Relaxed crystal structures

BiAsSe3 (Pnma), relaxed in r2SCAN+rVV10:
{"group": "Pnma", "cell": {"a": 12.36, "b": 3.899, "c": 11.127}, "sites": [["As", "4c", 0.5609, 0.25, 0.1741], ["Bi", "4c", 0.6473, 0.75, 0.4782], ["Se", "4c", 0.6244, 0.75, 0.0461], ["Se", "4c", 0.7195, 0.25, 0.3008], ["Se", "4c", 0.456, 0.75, 0.3565]]}

Tl2PdAs2Se5 (C2/c), relaxed in r2SCAN+rVV10:
{"group": "C2/c", "cell": {"a": 15.173, "b": 4.536, "c": 19.913, "beta": 126.12}, "sites": [["Tl", "8f", 0.7334, 0.8157, 0.09], ["Pd", "4a", 0, 0, 0], ["As", "8f", 0.0565, 0.1349, 0.1901], ["Se", "8f", 0.8944, 0.1811, 0.0506], ["Se", "8f", 0.1335, -0.1919, 0.1429], ["Se", "4e", 0, 0.7715, 0.25]]}

Tl2PdAs2Se5 (P-1), relaxed in r2SCAN+rVV10:
{"group": "P-1", "cell": {"a": 8.298, "b": 4.594, "c": 19.965, "alpha": 88.96, "beta": 122.55, "gamma": 64.52}, "sites": [["Tl", "2i", 0.506, -0.0602, 0.0964], ["Tl", "2i", 0.5512, 0.668, 0.4095], ["Pd", "1a", 0, 0, 0], ["Pd", "1b", 0, 0, 0.5], ["As", "2i", 0.14, 0.0153, 0.1931], ["As", "2i", 0.9002, 0.2092, 0.3083], ["Se", "2i", 0.7918, 0.3075, 0.0545], ["Se", "2i", 0.2151, 0.0357, 0.4532], ["Se", "2i", 0.2897, 0.584, 0.1434], ["Se", "2i", 0.7415, 1.014, 0.3547], ["Se", "2i", 0.0534, 0.7304, 0.2644]]}

Tl2PdAs4Se8 (P-1), relaxed in r2SCAN+rVV10:
{"group": "P-1", "cell": {"a": 6.731, "b": 7.759, "c": 8.586, "alpha": 63.68, "beta": 93.46, "gamma": 93.6}, "sites": [["Tl", "2i", 0.637, 0.0142, 0.2296], ["Pd", "1a", 0, 0, 0], ["As", "2i", 0.2009, 0.4688, 0.6666], ["As", "2i", 0.737, 0.4574, 0.8508], ["Se", "2i", 0.2716, 0.242, 0.966], ["Se", "2i", 0.8034, 0.2222, 0.7465], ["Se", "2i", 0.0076, 0.6923, 0.7165], ["Se", "2i", 0.5143, 0.6645, 0.6222]]}

Tl2NiAs4Se8 (P-1), relaxed in r2SCAN+rVV10:
{"group": "P-1", "cell": {"a": 6.69, "b": 7.745, "c": 8.591, "alpha": 62.62, "beta": 93.63, "gamma": 93.23}, "sites": [["Tl", "2i", 0.6394, 0.0176, 0.2302], ["Ni", "1a", 0, 0, 0], ["As", "2i", 0.1918, 0.4681, 0.6635], ["As", "2i", 0.736, 0.4591, 0.8534], ["Se", "2i", 0.2566, 0.2304, 0.9654], ["Se", "2i", 0.8075, 0.2148, 0.7602], ["Se", "2i", 0.0017, 0.6979, 0.709], ["Se", "2i", 0.5083, 0.6622, 0.6206]]}

Tl2PtAs4Se8 (P-1), relaxed in r2SCAN+rVV10:
{"group": "P-1", "cell": {"a": 6.706, "b": 7.825, "c": 8.676, "alpha": 62.56, "beta": 93.52, "gamma": 93.52}, "sites": [["Tl", "2i", 0.6509, 0.0179, 0.2239], ["Pt", "1a", 0, 0, 0], ["As", "2i", 0.1999, 0.4697, 0.6667], ["As", "2i", 0.7384, 0.4619, 0.8481], ["Se", "2i", 0.2651, 0.2449, 0.9694], ["Se", "2i", 0.7987, 0.2243, 0.7496], ["Se", "2i", 0.0044, 0.6988, 0.7028], ["Se", "2i", 0.5116, 0.667, 0.6211]]}

Tl2PdAs2Se5 (C2/c), relaxed in r2SCAN+rVV10:
{"group": "C2/c", "cell": {"a": 14.06, "b": 4.719, "c": 18.645, "beta": 122.03}, "sites": [["Tl", "8f", 0.7397, 0.1833, 0.0833], ["Pd", "4a", 0, 0, 0], ["As", "8f", 0.0742, 0.5793, 0.1903], ["Se", "8f", 0.9088, 0.7452, 0.0645], ["Se", "8f", 0.1443, 0.2101, 0.1396], ["Se", "4e", 0, 0.2504, 0.25]]}

Tl2PdAs4Se8 (P-1), relaxed in r2SCAN+rVV10:
{"group": "P-1", "cell": {"a": 6.011, "b": 7.207, "c": 12.29, "alpha": 81.62, "beta": 94.81, "gamma": 53.12}, "sites": [["Tl", "2i", 0.4073, 0.2859, 0.0246], ["Pd", "1a", 0, 0, 0], ["As", "2i", 0.3643, -0.0206, 0.3187], ["As", "2i", 0.3738, 0.4904, 0.3203], ["Se", "2i", 1.0189, 0.204, 0.142], ["Se", "2i", 1.0318, 0.6986, 0.1418], ["Se", "2i", 0.1521, 0.8186, 0.4149], ["Se", "2i", 0.1432, 0.3296, 0.3975]]}

Tl2PdAs4Se8 (C2/c), relaxed in r2SCAN+rVV10:
{"group": "C2/c", "cell": {"a": 13.634, "b": 4.736, "c": 30.247, "beta": 123.67}, "sites": [["Tl", "8f", 1.0054, 0.4315, 0.0549], ["Pd", "4c", 0.25, 0.25, 0], ["As", "8f", 0.3408, 0.8294, 0.1205], ["As", "8f", 0.1916, 0.8335, 0.1942], ["Se", "8f", 0.1628, 0.9857, 0.0411], ["Se", "8f", 0.4067, 0.4554, 0.0879], ["Se", "8f", 0.2769, 0.5068, 0.1625], ["Se", "8f", 0.3787, 0.9719, 0.2729]]}

Tl2PdAs4Se8 (Cm), relaxed in r2SCAN+rVV10:
{"group": "Cm", "cell": {"a": 9.164, "b": 13.404, "c": 6.664, "beta": 95.8}, "sites": [["Tl", "2a", 0, 0, 0], ["Tl", "2a", 0.4614, 0, 0.3755], ["Pd", "2a", 0.2176, 0, 0.6555], ["As", "4b", 0.1373, 0.2431, 0.8453], ["As", "4b", 0.2977, 0.2383, 0.3962], ["Se", "4b", 0.0955, 0.1262, 0.4247], ["Se", "4b", 0.1982, 0.3514, 0.1392], ["Se", "4b", 0.2473, 0.3663, 0.6407], ["Se", "4b", 0.3318, 0.1233, 0.8976]]}

Tl2PdAs4Se6S2 (C2/m), relaxed in r2SCAN+rVV10:
{"group": "C2/m", "cell": {"a": 9.224, "b": 13.263, "c": 6.534, "beta": 95.67}, "sites": [["Tl", "4i", 0.2326, 0, 0.6924], ["Pd", "2a", 0, 0, 0], ["As", "8j", 0.0751, 0.2425, 0.7794], ["Se", "4h", 0, 0.3575, 0.5], ["Se", "8j", 0.1252, 0.1255, 0.235], ["S", "4g", 0, 0.3613, 0]]}

Tl2PdAs4Se6S2 (P-1), relaxed in r2SCAN+rVV10:
{"group": "P-1", "cell": {"a": 8.62, "b": 7.789, "c": 6.587, "alpha": 86.17, "beta": 89.65, "gamma": 63.29}, "sites": [["Tl", "2i", 0.2233, 0.7533, 0.654], ["Pd", "1a", 0, 0, 0], ["As", "2i", 0.3289, 0.14, 0.7973], ["As", "2i", 0.8447, 0.6896, 0.7479], ["Se", "2i", 0.3794, 0.2944, 0.481], ["Se", "2i", 0.254, -0.0301, 0.1991], ["Se", "2i", 0.9731, 0.7802, 0.27], ["S", "2i", 0.2898, 0.3905, -0.0128]]}

Tl2PdAs4Se6S2 (P-1), relaxed in r2SCAN+rVV10:
{"group": "P-1", "cell": {"a": 6.741, "b": 7.67, "c": 8.493, "alpha": 63.44, "beta": 92.47, "gamma": 94.25}, "sites": [["Tl", "2i", 0.6206, 0.0244, 0.2184], ["Pd", "1a", 0, 0, 0], ["As", "2i", 0.1979, 0.4615, 0.6727], ["As", "2i", 0.7323, 0.4615, 0.855], ["S", "2i", 0.2586, 0.2419, 0.9536], ["Se", "2i", 0.7998, 0.2223, 0.7514], ["Se", "2i", 0.0102, 0.6944, 0.7199], ["Se", "2i", 0.5149, 0.6649, 0.6228]]}

Tl2PdAs4Se6S2 (P-1), relaxed in r2SCAN+rVV10:
{"group": "P-1", "cell": {"a": 6.598, "b": 7.625, "c": 8.496, "alpha": 65.01, "beta": 94.48, "gamma": 92.66}, "sites": [["Tl", "2i", 0.6395, -0.0049, 0.2638], ["Pd", "1a", 0, 0, 0], ["As", "2i", 0.2062, 0.4659, 0.6701], ["As", "2i", 0.7306, 0.4532, 0.8507], ["Se", "2i", 0.2821, 0.2338, 0.9685], ["Se", "2i", 0.8051, 0.2199, 0.7373], ["Se", "2i", 0.0008, 0.6904, 0.7217], ["S", "2i", 0.5055, 0.6471, 0.6377]]}

Tl2PdAs4Se6S2 (Cm), relaxed in r2SCAN+rVV10:
{"group": "Cm", "cell": {"a": 9.036, "b": 13.245, "c": 6.663, "beta": 95.99}, "sites": [["Tl", "2a", 0, 0, 0.01], ["Tl", "2a", 0.4672, 0, 0.3677], ["Pd", "2a", 0.2102, 0, 0.6284], ["As", "4b", 0.1276, 0.2452, 0.8185], ["As", "4b", 0.2908, 0.2312, 0.3735], ["S", "4b", 0.0987, 0.1269, 0.4097], ["Se", "4b", 0.1888, 0.3485, 0.1202], ["Se", "4b", 0.2501, 0.3655, 0.6174], ["Se", "4b", 0.3206, 0.1213, 0.8796]]}

Tl2PdAs4Se6S2 (P-1), relaxed in r2SCAN+rVV10:
{"group": "P-1", "cell": {"a": 6.693, "b": 7.612, "c": 8.787, "alpha": 61.35, "beta": 94.64, "gamma": 92.37}, "sites": [["Tl", "2i", 0.6494, 0.0171, 0.227], ["Pd", "1a", 0, 0, 0], ["As", "2i", 0.1972, 0.4754, 0.6628], ["As", "2i", 0.7445, 0.4558, 0.8406], ["Se", "2i", 0.2677, 0.2469, 0.9677], ["S", "2i", 0.8049, 0.2286, 0.7542], ["Se", "2i", -0.0076, 0.7161, 0.6858], ["Se", "2i", 0.5045, 0.6746, 0.6144]]}
